Relaxed structures from a DFT study of an adatom of H on free-standing monolayer SnO

They can include metastable forms and reference structures, such as a clean host or a free molecule. Learned potentials proposed many of the starting structures, and made any amorphous part.

A slab (HO50Sn50, net moment 1 μB), relaxed in HSE06:
101
Lattice="18.8887 0 0 0 18.8887 0 0 0 18" pbc="T T F"
Sn 2.002 13.374 7.148
Sn 16.995 13.357 7.148
Sn 2.048 17.022 7.137
Sn 16.863 16.953 7.142
Sn 1.885 1.724 7.18
Sn 16.924 1.7 7.176
Sn 13.198 1.914 7.225
Sn 5.736 1.958 7.234
Sn 9.509 2.086 7.24
Sn 1.773 5.563 7.174
Sn 5.514 5.627 7.21
Sn 17.068 5.623 7.17
Sn 9.484 5.742 7.213
Sn 13.414 5.722 7.198
Sn 5.529 9.35 7.179
Sn 9.418 9.299 7.189
Sn 1.834 9.52 7.171
Sn 13.348 9.454 7.183
Sn 17.123 9.581 7.17
Sn 9.39 13.06 7.212
Sn 13.123 13.145 7.191
Sn 5.744 13.181 7.186
Sn 9.448 17.017 7.245
Sn 13.027 16.969 7.231
Sn 5.871 17.087 7.233
O 0.016 16.873 7.943
O 17.002 3.603 8.235
O 7.463 5.708 8.25
O 1.767 7.536 8.215
O 17.129 7.619 8.214
O 0.074 13.457 8.224
O 9.493 0.148 8.288
O 18.826 1.636 8.266
O 3.789 1.806 8.32
O 1.781 3.577 8.299
O 11.51 5.775 8.272
O 7.436 9.267 8.273
O 11.4 9.343 8.251
O 15.293 9.562 8.342
O 5.62 11.23 8.313
O 1.916 11.507 8.276
O 17.097 11.538 8.325
O 15.045 13.25 8.271
O 9.406 15.002 8.283
O 13.031 15.013 8.341
O 5.845 15.126 8.284
O 13.055 0.013 8.35
O 5.864 0.127 8.412
O 15.069 1.758 8.39
O 7.656 2.097 8.399
O 11.357 2.068 8.446
O 5.583 3.801 8.45
O 13.364 3.837 8.353
O 3.569 5.566 8.39
O 18.85 5.56 8.43
O 15.305 5.675 8.435
O 5.448 7.476 8.388
O 13.454 7.615 8.377
O 3.631 9.446 8.39
O 0.047 9.592 8.444
O 9.38 11.104 8.379
O 13.24 11.28 8.406
O 11.226 13.04 8.393
O 7.558 13.068 8.441
O 3.905 13.285 8.353
O 2.092 15.244 8.374
O 16.885 15.183 8.407
O 14.87 16.957 8.359
O 4.028 17.091 8.363
O 9.518 4.004 8.479
O 9.455 7.508 8.497
O 11.208 16.976 8.523
O 7.689 17.061 8.524
O 16.921 18.695 8.484
O 1.919 18.767 8.499
Sn 0.042 15.265 9.411
Sn 18.868 18.737 9.44
Sn 18.832 3.587 9.487
Sn 3.663 3.691 9.527
Sn 15.204 3.725 9.515
Sn 3.589 7.515 9.508
Sn 7.449 7.495 9.513
Sn 0.003 7.573 9.487
Sn 11.458 7.566 9.51
Sn 15.309 7.627 9.504
Sn 7.49 11.155 9.513
Sn 11.313 11.178 9.519
Sn 3.762 11.373 9.494
Sn 15.178 11.416 9.498
Sn 0.066 11.547 9.48
Sn 11.221 14.995 9.547
Sn 7.616 15.052 9.544
Sn 14.976 15.085 9.505
Sn 3.954 15.175 9.505
Sn 3.909 0.005 9.561
Sn 7.688 0.138 9.571
Sn 11.272 0.08 9.567
Sn 7.554 3.921 9.557
Sn 11.448 3.941 9.55
Sn 14.967 18.796 9.558
H 18.886 0.987 10.863

A slab (HO50Sn50, net moment 1 μB), relaxed in HSE06:
101
Lattice="18.8887 0 0 0 18.8887 0 0 0 18" pbc="T T F"
Sn 5.709 2.045 6.925
Sn 9.398 2.046 6.925
Sn 5.747 16.9 6.928
Sn 9.36 16.9 6.928
Sn 16.998 1.587 7.144
Sn 1.85 1.809 7.098
Sn 13.258 1.81 7.098
Sn 5.569 5.772 7.07
Sn 9.538 5.772 7.07
Sn 13.373 9.45 7.143
Sn 1.734 9.45 7.143
Sn 5.643 13.045 7.08
Sn 9.465 13.045 7.08
Sn 1.927 17.003 7.112
Sn 13.18 17.003 7.112
Sn 16.998 5.511 7.196
Sn 1.698 5.557 7.16
Sn 13.409 5.557 7.16
Sn 5.531 9.374 7.155
Sn 9.576 9.374 7.155
Sn 16.998 9.489 7.177
Sn 1.834 13.302 7.159
Sn 13.273 13.302 7.159
Sn 16.998 13.394 7.183
Sn 16.998 17.143 7.166
O 5.768 0.051 7.916
O 9.339 0.051 7.917
O 3.875 1.974 8.098
O 11.232 1.975 8.098
O 7.553 5.835 8.097
O 5.759 14.964 8.107
O 9.349 14.964 8.107
O 7.553 2.047 8.151
O 5.673 3.934 8.194
O 9.434 3.934 8.194
O 3.589 5.61 8.242
O 11.518 5.61 8.242
O 1.693 7.494 8.231
O 13.414 7.494 8.231
O 7.554 9.345 8.175
O 7.554 12.977 8.216
O 3.965 16.936 8.152
O 7.554 16.942 8.19
O 11.143 16.936 8.153
O 2.152 18.861 8.196
O 12.955 18.861 8.196
O 16.998 3.539 8.272
O 1.746 3.59 8.336
O 13.362 3.59 8.336
O 16.998 7.522 8.252
O 3.571 9.403 8.318
O 11.536 9.403 8.318
O 1.784 11.4 8.264
O 13.323 11.4 8.263
O 16.998 11.457 8.291
O 3.752 13.209 8.271
O 11.355 13.209 8.271
O 15.189 1.534 8.392
O 18.807 1.534 8.392
O 5.503 7.545 8.382
O 9.604 7.545 8.382
O 15.182 9.49 8.405
O 18.814 9.49 8.405
O 5.563 11.192 8.354
O 9.545 11.192 8.354
O 15.123 13.372 8.367
O 18.873 13.372 8.367
O 1.913 15.218 8.367
O 13.194 15.218 8.367
O 16.998 15.267 8.393
O 0.012 17.184 8.358
O 15.095 17.184 8.358
O 15.21 5.523 8.457
O 18.787 5.523 8.457
Sn 4.012 0.014 9.25
Sn 7.554 0.049 9.194
Sn 11.095 0.015 9.25
Sn 7.553 3.907 9.323
Sn 7.554 15.003 9.319
Sn 3.768 3.742 9.372
Sn 11.339 3.742 9.372
Sn 3.581 7.5 9.45
Sn 7.554 7.545 9.412
Sn 11.526 7.5 9.45
Sn 7.554 11.191 9.429
Sn 3.891 15.115 9.38
Sn 11.216 15.115 9.38
Sn 15.193 3.562 9.519
Sn 18.804 3.562 9.519
Sn 15.194 7.516 9.496
Sn 18.802 7.516 9.496
Sn 3.66 11.313 9.46
Sn 11.447 11.313 9.46
Sn 15.154 11.426 9.492
Sn 18.842 11.426 9.492
Sn -0.001 15.244 9.527
Sn 15.108 15.244 9.527
Sn 0.315 18.815 9.727
Sn 14.792 18.816 9.727
O 16.998 18.699 10.117
H 16.998 18.607 11.075

A slab (HO50Sn50, net moment 1 μB), relaxed in HSE06:
101
Lattice="18.8887 0 0 0 18.8887 0 0 0 18" pbc="T T F"
Sn 5.725 2.04 6.916
Sn 9.387 2.04 6.916
Sn 5.739 16.891 6.918
Sn 9.373 16.891 6.918
Sn 17 1.642 7.14
Sn 1.873 1.841 7.095
Sn 13.238 1.841 7.096
Sn 5.591 5.807 7.063
Sn 9.521 5.807 7.063
Sn 5.53 9.426 7.148
Sn 9.582 9.426 7.148
Sn 1.734 9.457 7.133
Sn 13.378 9.457 7.133
Sn 5.62 13.073 7.068
Sn 9.492 13.073 7.068
Sn 1.904 17.037 7.103
Sn 13.208 17.037 7.103
Sn 17 5.514 7.182
Sn 1.738 5.573 7.151
Sn 13.373 5.574 7.151
Sn 17.001 9.472 7.167
Sn 1.793 13.323 7.153
Sn 13.319 13.323 7.153
Sn 17 13.401 7.181
Sn 17 17.202 7.153
O 5.774 0.03 7.905
O 9.339 0.03 7.904
O 3.908 1.979 8.105
O 11.204 1.98 8.106
O 7.556 5.876 8.118
O 5.737 14.968 8.122
O 9.375 14.967 8.123
O 3.943 16.938 8.128
O 11.169 16.937 8.129
O 2.158 0 8.19
O 12.953 -0.001 8.19
O 7.556 2.028 8.157
O 5.703 3.945 8.156
O 9.409 3.946 8.157
O 3.638 5.639 8.24
O 11.475 5.64 8.24
O 1.72 7.5 8.229
O 13.392 7.501 8.229
O 7.556 9.414 8.165
O 1.756 11.411 8.244
O 13.356 11.41 8.245
O 7.556 13.003 8.167
O 7.556 16.92 8.173
O 1.796 3.621 8.34
O 13.315 3.621 8.34
O 17 3.57 8.297
O 17 7.505 8.252
O 3.568 9.438 8.311
O 11.543 9.438 8.311
O 17 11.44 8.27
O 3.704 13.241 8.253
O 11.408 13.24 8.253
O 15.165 1.592 8.375
O 18.835 1.592 8.375
O 15.187 5.529 8.423
O 18.813 5.529 8.423
O 5.519 7.601 8.367
O 9.593 7.601 8.367
O 15.186 9.473 8.396
O 18.815 9.472 8.396
O 5.543 11.246 8.356
O 9.568 11.246 8.356
O 15.153 13.382 8.39
O 18.847 13.382 8.389
O 1.864 15.254 8.355
O 13.248 15.253 8.355
O 17 15.306 8.351
O 15.126 17.247 8.364
O 18.874 17.247 8.364
Sn 4.018 0.016 9.241
Sn 7.556 0.029 9.185
Sn 11.094 0.016 9.241
Sn 7.556 3.915 9.312
Sn 7.556 15.002 9.311
Sn 3.808 3.762 9.365
Sn 11.304 3.763 9.366
Sn 3.602 7.531 9.444
Sn 11.509 7.532 9.444
Sn 7.556 7.602 9.407
Sn 7.556 11.245 9.415
Sn 3.635 11.346 9.449
Sn 11.477 11.345 9.449
Sn 3.857 15.133 9.37
Sn 11.255 15.133 9.37
Sn 15.171 3.595 9.514
Sn 18.83 3.595 9.514
Sn 15.186 7.51 9.486
Sn 18.815 7.509 9.485
Sn 15.17 11.419 9.485
Sn 18.831 11.419 9.485
Sn 15.135 15.28 9.521
Sn 18.865 15.281 9.521
Sn 0.317 18.871 9.724
Sn 14.795 18.87 9.724
O 16.999 18.826 10.122
H 16.999 18.79 11.084

A slab (HO50Sn50, charge -1), relaxed in HSE06:
101
Lattice="18.8887 0 0 0 18.8887 0 0 0 18" pbc="T T F"
Sn 16.784 2.107 7.167
Sn 5.774 1.733 7.344
Sn 9.569 1.758 7.328
Sn 1.769 1.89 7.323
Sn 13.176 1.957 7.307
Sn 2.008 5.512 7.297
Sn 5.804 5.534 7.296
Sn 9.378 5.719 7.312
Sn 16.935 5.735 7.308
Sn 13.01 5.878 7.299
Sn 2.031 9.312 7.312
Sn 17.125 9.325 7.331
Sn 5.615 9.5 7.315
Sn 13.143 9.498 7.315
Sn 9.242 9.629 7.304
Sn 13.33 13.07 7.293
Sn 17.14 13.084 7.341
Sn 9.385 13.286 7.315
Sn 9.586 16.875 7.316
Sn 13.38 16.885 7.294
Sn 16.987 17.102 7.309
Sn 1.855 13.282 7.355
Sn 5.473 13.431 7.363
Sn 5.601 17.038 7.361
Sn 1.681 17.195 7.448
O 16.589 0.178 8.014
O 18.697 2.292 8.047
O 14.907 5.893 8.347
O 5.742 7.501 8.343
O 3.911 1.804 8.443
O 5.867 3.616 8.45
O 9.498 3.72 8.363
O 13.014 3.985 8.351
O 3.973 5.499 8.442
O 0.067 5.602 8.353
O 9.252 7.726 8.373
O 15.149 9.388 8.353
O 11.13 9.616 8.382
O 1.987 11.255 8.366
O 5.503 11.505 8.405
O 15.246 12.994 8.439
O 11.373 13.145 8.354
O 7.395 13.406 8.414
O 13.382 14.91 8.424
O 17.069 14.941 8.437
O 7.636 16.921 8.362
O 13.306 18.831 8.352
O 7.738 1.7 8.506
O 2.007 3.692 8.533
O 2.077 7.369 8.463
O 0.194 9.26 8.466
O 17.177 11.139 8.528
O 9.26 11.506 8.543
O 1.708 15.271 8.471
O 11.534 16.827 8.467
O 15.197 16.869 8.532
O 3.603 17.171 8.472
O 9.639 18.706 8.479
O 11.4 1.836 8.58
O 14.897 2.126 8.571
O 16.771 4.022 8.57
O 7.62 5.616 8.585
O 11.132 5.851 8.563
O 17.057 7.507 8.59
O 13.019 7.75 8.573
O 3.857 9.374 8.58
O 7.381 9.614 8.562
O 13.238 11.251 8.588
O 0.103 13.11 8.596
O 3.613 13.387 8.615
O 9.523 15.053 8.579
O 5.507 15.288 8.623
O 5.759 18.783 8.611
O 1.735 0.212 8.722
O 18.653 17.129 8.717
Sn 15.157 0.101 9.529
Sn 18.783 3.749 9.535
Sn 3.895 3.643 9.62
Sn 7.676 3.657 9.633
Sn 11.278 3.838 9.621
Sn 14.907 3.994 9.622
Sn 0.133 7.399 9.622
Sn 3.914 7.409 9.614
Sn 7.492 7.604 9.625
Sn 15.042 7.618 9.622
Sn 11.12 7.747 9.634
Sn 0.153 11.185 9.646
Sn 15.206 11.2 9.634
Sn 3.732 11.37 9.648
Sn 11.259 11.387 9.626
Sn 7.375 11.516 9.64
Sn 11.483 14.982 9.613
Sn 15.232 14.974 9.61
Sn 7.699 18.742 9.646
Sn 11.506 18.766 9.624
Sn 3.763 0.058 9.721
Sn 18.815 15.103 9.713
Sn 7.527 15.176 9.652
Sn 3.576 15.307 9.718
Sn 0.196 18.665 10.158
H 1.405 17.457 10.833

A slab (HO50Sn50, charge -1), relaxed in HSE06:
101
Lattice="18.8887 0 0 0 18.8887 0 0 0 18" pbc="T T F"
Sn 5.625 2.1 6.842
Sn 9.487 2.1 6.842
Sn 5.737 17.011 6.832
Sn 9.374 17.011 6.832
Sn 17 1.374 7.045
Sn 1.676 1.793 7.068
Sn 13.435 1.793 7.068
Sn 5.521 5.705 7.058
Sn 9.59 5.705 7.058
Sn 5.685 13.119 7.063
Sn 9.426 13.119 7.063
Sn 1.833 16.996 7.096
Sn 13.278 16.997 7.096
Sn 17 17.191 7.097
Sn 1.638 5.643 7.208
Sn 13.474 5.643 7.208
Sn 5.593 9.333 7.168
Sn 9.519 9.333 7.168
Sn 1.816 9.509 7.226
Sn 13.295 9.509 7.225
Sn 1.927 13.292 7.213
Sn 13.184 13.292 7.213
Sn 17 9.597 7.314
Sn 17 5.603 7.369
Sn 17 13.432 7.369
O 5.745 0.159 7.841
O 9.366 0.159 7.841
O 3.75 1.972 7.991
O 11.361 1.972 7.991
O 7.556 2.127 7.961
O 7.556 5.704 8.021
O 5.782 15.095 8.01
O 9.33 15.095 8.01
O 3.965 17.035 8.044
O 11.146 17.035 8.045
O 7.556 17.084 8.082
O 1.638 3.602 8.249
O 13.474 3.602 8.249
O 5.58 3.891 8.213
O 9.531 3.891 8.213
O 2.048 18.842 8.182
O 13.064 18.842 8.182
O 3.524 5.603 8.264
O 11.587 5.603 8.264
O 1.754 7.614 8.323
O 13.358 7.614 8.323
O 7.556 9.269 8.263
O 5.669 11.219 8.274
O 9.442 11.219 8.274
O 7.556 13.102 8.252
O 3.873 13.248 8.321
O 11.238 13.247 8.321
O 2.006 15.242 8.329
O 13.106 15.242 8.33
O 15.28 1.51 8.439
O 18.72 1.51 8.439
O 5.537 7.437 8.362
O 9.574 7.437 8.362
O 17 7.647 8.43
O 3.731 9.4 8.364
O 11.38 9.4 8.364
O 1.946 11.388 8.379
O 13.166 11.387 8.379
O 0.154 13.343 8.426
O 14.957 13.343 8.426
O 15.172 17.099 8.422
O 18.828 17.098 8.422
O 17 3.784 8.504
O 15.137 9.596 8.459
O 18.863 9.596 8.46
O 17 11.529 8.52
O 15.141 5.665 8.592
O 18.859 5.665 8.592
O 17 14.913 8.877
Sn 7.556 0.165 9.08
Sn 3.953 0.061 9.164
Sn 11.158 0.061 9.165
Sn 7.556 15.155 9.247
Sn 3.659 3.697 9.325
Sn 11.452 3.697 9.325
Sn 7.556 3.855 9.255
Sn 3.947 15.231 9.325
Sn 11.164 15.23 9.325
Sn 7.556 7.417 9.397
Sn 7.556 11.24 9.418
Sn 3.636 7.489 9.48
Sn 11.475 7.488 9.48
Sn 3.815 11.334 9.49
Sn 11.297 11.334 9.49
Sn 15.201 3.573 9.574
Sn 18.799 3.573 9.574
Sn 15.148 7.623 9.602
Sn 18.852 7.623 9.602
Sn 0.043 11.475 9.597
Sn 15.069 11.475 9.597
Sn 0.063 15.203 9.641
Sn 15.049 15.203 9.641
Sn 0.278 18.783 9.748
Sn 14.833 18.783 9.748
O 17 18.649 10.211
H 17 18.555 11.168

A slab (HO50Sn50, charge -1), relaxed in HSE06:
101
Lattice="18.8887 0 0 0 18.8887 0 0 0 18" pbc="T T F"
Sn 16.799 16.796 7.166
Sn 17.002 1.796 7.313
Sn 5.617 1.864 7.35
Sn 9.593 2.022 7.311
Sn 13.388 2.011 7.297
Sn 1.867 5.618 7.346
Sn 9.403 5.618 7.315
Sn 13.34 5.815 7.294
Sn 17.148 5.799 7.335
Sn 9.263 9.268 7.304
Sn 5.632 9.401 7.311
Sn 13.161 9.397 7.306
Sn 2.034 9.585 7.3
Sn 17.13 9.568 7.313
Sn 13.024 13.027 7.284
Sn 9.394 13.174 7.306
Sn 16.948 13.178 7.294
Sn 2.017 13.382 7.291
Sn 5.814 13.35 7.293
Sn 13.19 16.946 7.301
Sn 1.791 17.007 7.317
Sn 9.574 17.135 7.32
Sn 5.786 17.154 7.337
Sn 1.696 1.703 7.437
Sn 5.488 5.477 7.356
O 18.717 16.607 8.038
O 16.605 18.72 8.024
O 15.163 9.508 8.349
O 14.921 13.016 8.332
O 0.077 13.3 8.347
O 13.024 14.92 8.338
O 13.315 0.07 8.357
O 7.647 1.981 8.362
O 17.084 3.947 8.445
O 13.384 3.976 8.434
O 7.41 5.502 8.409
O 11.388 5.75 8.362
O 15.254 5.885 8.438
O 5.517 7.401 8.403
O 1.993 7.645 8.359
O 11.155 9.282 8.379
O 9.275 11.169 8.372
O 5.757 11.392 8.351
O 3.978 13.384 8.436
O 9.509 15.175 8.357
O 5.875 15.266 8.443
O 3.93 17.09 8.447
O 9.638 0.185 8.471
O 3.622 1.732 8.455
O 15.208 2.028 8.532
O 11.533 2.063 8.465
O 1.726 3.628 8.458
O 9.282 7.395 8.55
O 17.18 7.746 8.509
O 0.19 9.631 8.451
O 2.075 11.521 8.456
O 2.025 15.203 8.524
O 7.741 17.187 8.501
O 5.774 0.114 8.594
O 5.522 3.618 8.614
O 9.532 3.848 8.572
O 3.625 5.517 8.607
O 0.115 5.785 8.585
O 13.258 7.642 8.576
O 7.4 9.284 8.559
O 3.864 9.525 8.565
O 13.04 11.153 8.556
O 17.065 11.396 8.563
O 11.15 13.049 8.556
O 7.637 13.274 8.577
O 16.785 14.886 8.567
O 14.905 16.777 8.57
O 11.408 17.064 8.567
O 18.676 1.768 8.713
O 1.759 18.687 8.713
Sn 18.8 15.151 9.529
Sn 15.166 18.796 9.533
Sn 11.507 0.127 9.62
Sn 7.706 0.151 9.639
Sn 7.536 3.728 9.646
Sn 11.486 3.909 9.616
Sn 15.243 3.917 9.614
Sn 7.391 7.386 9.639
Sn 3.74 7.534 9.64
Sn 11.282 7.514 9.627
Sn 0.157 7.712 9.633
Sn 15.221 7.693 9.625
Sn 11.145 11.154 9.627
Sn 7.512 11.291 9.625
Sn 15.059 11.287 9.606
Sn 0.134 11.496 9.608
Sn 3.916 11.481 9.609
Sn 14.917 14.906 9.616
Sn 11.292 15.061 9.611
Sn 3.908 15.244 9.615
Sn 7.687 15.232 9.627
Sn 3.593 3.595 9.706
Sn 18.837 3.794 9.709
Sn 3.782 18.843 9.712
Sn 0.219 0.229 10.151
H 1.426 1.434 10.834

A slab (HO50Sn50, charge -2, net moment 1 μB), relaxed in HSE06:
101
Lattice="18.8887 0 0 0 18.8887 0 0 0 18" pbc="T T F"
Sn 16.793 16.793 7.209
Sn 16.985 1.783 7.332
Sn 1.801 16.983 7.319
Sn 1.7 1.7 7.434
Sn 9.559 2.02 7.412
Sn 13.358 1.989 7.378
Sn 9.393 5.616 7.411
Sn 13.356 5.797 7.396
Sn 17.131 5.755 7.427
Sn 9.261 9.255 7.399
Sn 5.608 9.386 7.413
Sn 13.168 9.388 7.397
Sn 2.011 9.56 7.417
Sn 17.12 9.561 7.414
Sn 13.019 13.021 7.375
Sn 9.384 13.157 7.399
Sn 16.951 13.171 7.377
Sn 5.799 13.345 7.397
Sn 1.994 13.359 7.377
Sn 13.158 16.949 7.38
Sn 5.765 17.132 7.426
Sn 9.553 17.115 7.415
Sn 5.576 1.851 7.451
Sn 5.467 5.473 7.458
Sn 1.841 5.574 7.454
O 18.72 16.587 8.044
O 16.596 18.706 8.075
O 13.263 0.05 8.422
O 11.391 5.747 8.445
O 15.146 9.512 8.441
O 5.743 11.376 8.449
O 14.911 13.014 8.421
O 0.052 13.276 8.42
O 13.004 14.908 8.427
O 9.503 15.136 8.44
O 9.614 0.173 8.547
O 7.635 1.991 8.475
O 17.039 3.879 8.495
O 13.375 3.958 8.523
O 7.406 5.517 8.501
O 5.507 7.405 8.51
O 1.975 7.632 8.478
O 11.16 9.27 8.467
O 9.272 11.147 8.472
O 3.964 13.368 8.525
O 3.896 17.04 8.495
O 5.8 0.073 8.62
O 3.642 1.752 8.561
O 18.731 1.766 8.592
O 15.165 1.98 8.601
O 11.504 2.062 8.558
O 1.746 3.64 8.563
O 0.064 5.79 8.629
O 15.25 5.862 8.566
O 9.285 7.395 8.646
O 17.143 7.75 8.595
O 7.395 9.274 8.638
O 0.168 9.62 8.559
O 13.033 11.148 8.638
O 2.058 11.508 8.56
O 11.143 13.026 8.639
O 16.77 14.902 8.604
O 1.995 15.169 8.597
O 5.869 15.242 8.558
O 14.883 16.772 8.609
O 7.75 17.141 8.607
O 1.779 18.727 8.579
O 5.526 3.636 8.707
O 9.521 3.859 8.665
O 3.626 5.526 8.707
O 13.262 7.632 8.664
O 3.846 9.516 8.667
O 17.044 11.389 8.661
O 7.63 13.246 8.669
O 11.375 17.04 8.665
Sn 18.818 15.197 9.59
Sn 15.183 18.807 9.599
Sn 7.662 0.132 9.715
Sn 11.484 0.115 9.699
Sn 7.512 3.733 9.739
Sn 11.479 3.903 9.7
Sn 15.243 3.858 9.7
Sn 7.383 7.381 9.728
Sn 3.721 7.51 9.743
Sn 11.288 7.502 9.711
Sn 0.123 7.66 9.718
Sn 15.222 7.682 9.72
Sn 11.145 11.14 9.711
Sn 7.501 11.274 9.712
Sn 15.051 11.289 9.694
Sn 0.113 11.496 9.701
Sn 3.899 11.475 9.702
Sn 14.922 14.925 9.673
Sn 11.28 15.045 9.696
Sn 3.869 15.242 9.697
Sn 7.68 15.214 9.722
Sn 3.573 3.575 9.8
Sn 18.811 3.607 9.79
Sn 3.607 18.815 9.786
Sn 0.212 0.212 10.34
H 1.481 1.471 10.791

A slab (HO50Sn50, charge -2, net moment 1 μB), relaxed in HSE06:
101
Lattice="18.8887 0 0 0 18.8887 0 0 0 18" pbc="T T F"
Sn 5.593 13.425 7.127
Sn 16.85 2.122 7.166
Sn 13.3 12.99 7.201
Sn 17.066 13.008 7.249
Sn 13.373 16.957 7.236
Sn 16.973 17.081 7.243
Sn 13.236 2.024 7.312
Sn 2.084 5.508 7.329
Sn 9.31 5.635 7.341
Sn 17.041 5.765 7.305
Sn 13.033 5.853 7.301
Sn 17.155 9.319 7.29
Sn 2.134 9.423 7.317
Sn 13.107 9.396 7.272
Sn 9.183 9.58 7.303
Sn 1.925 13.324 7.304
Sn 9.37 13.313 7.269
Sn 5.722 1.589 7.423
Sn 9.559 1.749 7.387
Sn 1.793 1.796 7.389
Sn 5.746 5.497 7.373
Sn 5.651 9.557 7.354
Sn 9.63 16.942 7.364
Sn 1.69 17.098 7.471
Sn 5.649 16.815 7.582
O 16.595 0.169 7.931
O 18.719 2.252 8.126
O 13.368 14.905 8.235
O 13.364 0.038 8.312
O 14.988 5.923 8.287
O 15.136 9.3 8.254
O 11.419 13.058 8.289
O 16.98 14.879 8.31
O 13.092 4.028 8.423
O 0.176 5.63 8.389
O 2.14 7.446 8.406
O 5.72 7.488 8.404
O 9.2 7.628 8.356
O 0.27 9.358 8.419
O 11.065 9.534 8.364
O 2.08 11.381 8.398
O 5.603 11.516 8.42
O 15.164 12.924 8.394
O 0.024 13.03 8.413
O 7.422 13.528 8.424
O 9.717 15.061 8.45
O 1.58 15.171 8.422
O 3.845 1.687 8.534
O 7.699 1.654 8.537
O 5.78 3.534 8.493
O 2.036 3.646 8.535
O 9.456 3.674 8.464
O 11.109 5.788 8.525
O 13.211 11.126 8.512
O 17.109 11.085 8.504
O 9.242 11.517 8.474
O 3.781 13.518 8.507
O 7.79 16.912 8.506
O 11.623 16.921 8.506
O 15.173 16.883 8.468
O 11.466 1.908 8.571
O 15.006 2.183 8.551
O 16.869 4.089 8.578
O 3.947 5.491 8.567
O 7.55 5.539 8.629
O 17.158 7.543 8.58
O 12.998 7.683 8.584
O 3.895 9.456 8.637
O 7.418 9.583 8.632
O 3.538 17.018 8.566
O 9.706 18.782 8.571
O 18.57 17.059 8.696
O 1.7 0.092 8.763
O 5.741 18.733 8.769
O 5.636 15.688 9.386
Sn 15.206 0.107 9.478
Sn 15.174 14.943 9.493
Sn 11.555 14.962 9.523
Sn 11.297 3.841 9.647
Sn 18.85 3.763 9.56
Sn 15.002 4.038 9.618
Sn 0.232 7.476 9.592
Sn 3.916 7.473 9.649
Sn 15.08 7.61 9.579
Sn 11.075 7.682 9.609
Sn 15.157 11.127 9.569
Sn 0.154 11.236 9.585
Sn 11.242 11.341 9.561
Sn 3.835 11.519 9.64
Sn 7.409 11.583 9.635
Sn 18.731 15.014 9.622
Sn 11.587 18.829 9.642
Sn 3.876 3.572 9.678
Sn 7.605 3.589 9.678
Sn 7.473 7.577 9.654
Sn 7.702 18.73 9.742
Sn 7.628 15.177 9.823
Sn 3.749 18.821 9.801
Sn 3.629 15.237 9.863
Sn 0.133 18.571 10.154
H 1.257 17.308 10.873

A slab (HO50Sn50, charge +1), relaxed in rev-vdW-DF2:
101
Lattice="19.0771 0 0 0 19.0771 0 0 0 18" pbc="T T F"
Sn 5.764 2.151 7.286
Sn 9.494 2.152 7.287
Sn 5.801 17.154 7.329
Sn 9.458 17.155 7.33
Sn 17.167 1.717 7.41
Sn 1.874 1.806 7.407
Sn 13.383 1.809 7.408
Sn 5.591 5.811 7.417
Sn 9.664 5.811 7.417
Sn 1.648 5.661 7.454
Sn 13.61 5.661 7.454
Sn 17.168 5.721 7.472
Sn 5.618 9.391 7.499
Sn 9.637 9.389 7.498
Sn 1.769 9.625 7.48
Sn 13.489 9.623 7.479
Sn 17.168 9.715 7.495
Sn 5.783 13.162 7.476
Sn 9.475 13.161 7.475
Sn 2 13.421 7.545
Sn 13.257 13.419 7.544
Sn 17.167 13.624 7.576
Sn 2.07 17.143 7.574
Sn 13.186 17.144 7.575
Sn 17.166 17.312 8.025
O 5.826 0.164 8.317
O 9.433 0.165 8.317
O 3.866 2.049 8.416
O 11.391 2.052 8.418
O 17.168 3.615 8.413
O 7.627 5.859 8.391
O 7.629 2.173 8.535
O 1.652 7.633 8.518
O 13.606 7.633 8.519
O 7.628 9.298 8.548
O 5.846 15.183 8.459
O 9.413 15.182 8.458
O 1.641 3.588 8.624
O 13.617 3.59 8.626
O 5.667 4.017 8.647
O 9.589 4.019 8.649
O 3.502 5.657 8.58
O 11.754 5.658 8.579
O 17.168 7.704 8.559
O 17.168 11.702 8.645
O 7.63 17.219 8.587
O 2.15 0.034 8.677
O 13.107 0.036 8.678
O 15.474 1.446 8.704
O 18.86 1.445 8.703
O 3.624 9.488 8.665
O 11.632 9.486 8.662
O 5.711 11.215 8.704
O 9.545 11.214 8.703
O 1.868 11.558 8.712
O 13.389 11.554 8.711
O 7.629 13.143 8.75
O 3.955 13.279 8.713
O 11.303 13.277 8.713
O 0.047 13.567 8.684
O 15.209 13.565 8.684
O 4.048 17.197 8.686
O 11.21 17.198 8.689
O 15.413 5.636 8.816
O 18.924 5.635 8.816
O 5.517 7.54 8.785
O 9.738 7.54 8.785
O 15.346 9.696 8.757
O 18.991 9.696 8.759
O 2.122 15.276 8.813
O 13.134 15.275 8.81
O 0.24 17.214 8.86
O 15.015 17.215 8.862
O 17.165 15.431 8.991
Sn 7.629 0.152 9.612
Sn 4.09 0.128 9.701
Sn 11.168 0.129 9.702
Sn 3.722 3.808 9.745
Sn 11.534 3.811 9.746
Sn 7.628 4.005 9.745
Sn 7.63 15.226 9.743
Sn 15.402 3.641 9.82
Sn 18.933 3.64 9.819
Sn 7.628 7.534 9.807
Sn 3.561 7.569 9.814
Sn 11.695 7.569 9.813
Sn 15.359 7.683 9.847
Sn 18.977 7.683 9.847
Sn 4.071 15.238 9.849
Sn 11.187 15.236 9.849
Sn 7.629 11.215 9.86
Sn 3.796 11.374 9.881
Sn 11.461 11.371 9.88
Sn 15.287 11.606 9.882
Sn 19.047 11.608 9.883
Sn 0.188 15.289 10.009
Sn 15.067 15.288 10.008
O 17.166 18.376 10.023
Sn 0.415 19.037 10.11
Sn 14.841 19.038 10.112
H 17.167 17.684 10.714
